Relaxed point defects in Ca2SeO (Pmmm)

Each is one defect in a periodic cell, named by the atoms that it adds and removes. Nearby atoms may have rearranged, and its site needn't be the most stable one. Unless it was free, the lattice is the bulk crystal's, which may come from another functional.

Ca in place of one Se atom (Ca65O32Se31, charge +1, atomic moments summing to 0.3 μB), loosely relaxed in r2SCAN:
128
Lattice="7.9622 -4.6042 0 -7.9622 -4.6042 0 0 0 -35.76" pbc="T T T"
Se -1.983 -6.906 -35.746
Se 1.995 -6.907 -35.745
Se -1.981 -2.302 -35.745
Se 1.997 -2.302 -35.748
O -7.945 -4.604 -33.447
O -3.965 -4.604 -33.447
O 0.017 -4.604 -33.447
O 3.997 -4.604 -33.447
Ca -3.964 -6.906 -33.279
Ca 0.02 -6.906 -33.281
Ca -3.962 -2.302 -33.281
Ca 0.021 -2.302 -33.278
Ca -5.953 -4.604 -32.261
Ca -1.973 -4.604 -32.264
Ca 2.009 -4.604 -32.261
Ca 5.989 -4.604 -32.264
O -1.971 -6.906 -32.057
O 2.011 -6.906 -32.057
O -1.971 -2.302 -32.052
O 2.009 -2.302 -32.048
Ca -1.968 -6.906 -29.781
Ca 2.016 -6.906 -29.778
Ca -1.963 -2.302 -29.776
Ca 2.011 -2.302 -29.769
Se -7.937 -4.603 -29.733
Se -3.957 -4.604 -29.731
Se 0.026 -4.606 -29.733
Se 4.005 -4.604 -29.731
O -1.953 -6.906 -27.463
O 2.024 -6.906 -27.468
O -1.942 -2.302 -27.449
O 2.017 -2.302 -27.443
Ca -5.94 -4.602 -27.279
Ca -1.942 -4.603 -27.298
Ca 2.022 -4.606 -27.28
Ca 6.02 -4.605 -27.298
Ca -3.94 -6.906 -26.307
Ca 0.03 -6.906 -26.293
Ca -3.938 -2.302 -26.305
Ca 0.037 -2.302 -26.253
O -7.931 -4.605 -26.008
O -3.931 -4.608 -26.042
O 0.031 -4.602 -26.009
O 4.032 -4.599 -26.042
Se 2.045 -6.907 -23.968
Se -1.925 -6.905 -23.809
Ca -7.922 -4.601 -23.765
Ca -3.907 -4.643 -23.81
Ca 0.04 -4.607 -23.766
Ca 4.057 -4.564 -23.811
Se 2.017 -2.303 -23.763
Se -1.942 -2.302 -23.735
Ca 2.34 -6.901 -21.244
Ca -1.994 -6.903 -20.879
Se -3.888 -4.62 -20.848
Se 4.076 -4.578 -20.847
Ca -1.928 -2.304 -20.809
Ca 2.056 -2.3 -20.812
Se 0.126 -9.071 -20.662
Se 0.13 -4.744 -20.667
Ca 0.825 -6.903 -18.586
Se -1.959 -6.885 -17.87
Ca -4.165 -4.643 -17.871
Ca 3.792 -4.576 -17.87
Se -2.294 -2.313 -17.854
Se 1.944 -2.293 -17.86
Ca -0.202 -4.177 -17.696
Ca -0.229 -0.416 -17.693
Se -4.029 -4.611 -14.955
Se 3.935 -4.599 -14.958
Ca -2.029 -6.903 -14.883
Ca 1.941 -6.91 -14.923
Se -0.064 -4.567 -14.903
Se -0.07 -0.041 -14.903
Ca -2.102 -2.305 -14.796
Ca 1.973 -2.301 -14.846
Se -2.013 -6.906 -11.96
Se 1.967 -6.906 -11.985
Ca -4.011 -4.609 -11.98
Ca -0.021 -4.604 -11.97
Ca 3.952 -4.599 -11.981
Ca 7.941 -4.605 -11.969
Se -2.023 -2.303 -11.916
Se 1.969 -2.303 -11.944
O -4.001 -4.605 -9.731
O -0.017 -4.605 -9.725
O 3.961 -4.604 -9.732
O 7.945 -4.604 -9.724
Ca -0.016 -6.907 -9.494
Ca 3.965 -6.906 -9.495
Ca -0.014 -2.302 -9.485
Ca 3.965 -2.302 -9.494
Ca -5.987 -4.604 -8.482
Ca -2.009 -4.604 -8.485
Ca 1.975 -4.604 -8.483
Ca 5.953 -4.605 -8.485
O -2.005 -6.906 -8.306
O 1.976 -6.906 -8.307
O -2.007 -2.302 -8.302
O 1.978 -2.302 -8.301
Ca -1.995 -6.906 -5.996
Ca 1.986 -6.906 -5.996
Se -3.986 -4.604 -6.015
Se -0.004 -4.604 -6.015
Se 3.976 -4.604 -6.015
Se 7.958 -4.604 -6.015
Ca -1.996 -2.302 -5.994
Ca 1.987 -2.302 -5.993
O -1.989 -6.906 -3.701
O 1.992 -6.906 -3.702
O -1.99 -2.302 -3.7
O 1.992 -2.302 -3.699
Ca -5.969 -4.604 -3.511
Ca -1.988 -4.604 -3.51
Ca 1.994 -4.604 -3.511
Ca 5.974 -4.604 -3.51
Ca -3.978 -6.906 -2.489
Ca 0.002 -6.906 -2.49
Ca -3.98 -2.302 -2.488
Ca 0.002 -2.302 -2.489
O -7.959 -4.604 -2.304
O -3.978 -4.604 -2.304
O 0.003 -4.604 -2.305
O 3.984 -4.604 -2.304
Ca -7.955 -4.605 -0.002
Ca -3.975 -4.603 -0.002
Ca 0.007 -4.603 -0.002
Ca 3.987 -4.605 -0.002
